Relaxed point defects in LiSb2Te2 (Cm)

Each is one defect in a periodic cell, named by the atoms that it adds and removes. Nearby atoms may have rearranged, and its site needn't be the most stable one. Unless it was free, the lattice is the bulk crystal's, which may come from another functional.

One interstitial H atom (HLi8Sb16Te16), relaxed in r2SCAN+rVV10 with the lattice free:
41
Lattice="-2.373 -0.028 -7.207 5.9344 -10.773 17.9752 -12.731 0.0323 7.274" pbc="T T T"
Sb -1.328 -2.156 -3.381
Sb -5.065 -0.02 -3.425
Sb -9.973 -0.01 -1.783
Sb -2.443 -0.009 -1.776
Sb -3.885 -2.141 0.246
Sb -7.653 -0.014 0.181
Te -8.766 -2.21 1.786
Te -1.226 -2.149 1.758
Li 1.136 -6.357 3.745
Sb -6.394 -2.022 3.763
Sb -10.233 0.013 3.8
Li -2.593 -4.384 3.883
H -8.913 -3.884 4.795
Te -7.391 -4.413 5.261
Te 0.015 -4.312 5.297
Te -11.339 -2.184 5.355
Te -3.8 -2.183 5.392
Li -1.51 -6.347 7.343
Li 2.144 -4.375 7.32
Sb 2.244 -8.653 7.395
Sb -9.108 -2.088 7.482
Li -4.882 -4.359 7.821
Te -10.35 -4.306 8.747
Te -6.387 -6.45 8.831
Te 1.183 -6.526 8.892
Te -2.377 -4.299 9.041
Li -8.401 -4.441 10.693
Li -4.174 -6.469 10.764
Sb 3.45 -10.783 10.94
Sb -0.35 -8.553 10.986
Te -5.199 -8.624 12.503
Te 2.353 -8.608 12.51
Te -8.901 -6.478 12.49
Te -1.433 -6.453 12.511
Sb -2.94 -8.6 14.594
Li -6.661 -6.331 14.554
Te -7.776 -8.599 16.129
Te -0.25 -8.593 16.131
Sb -5.515 -8.607 18.214
Sb -6.64 -10.755 19.834
Sb 0.912 -10.757 19.799
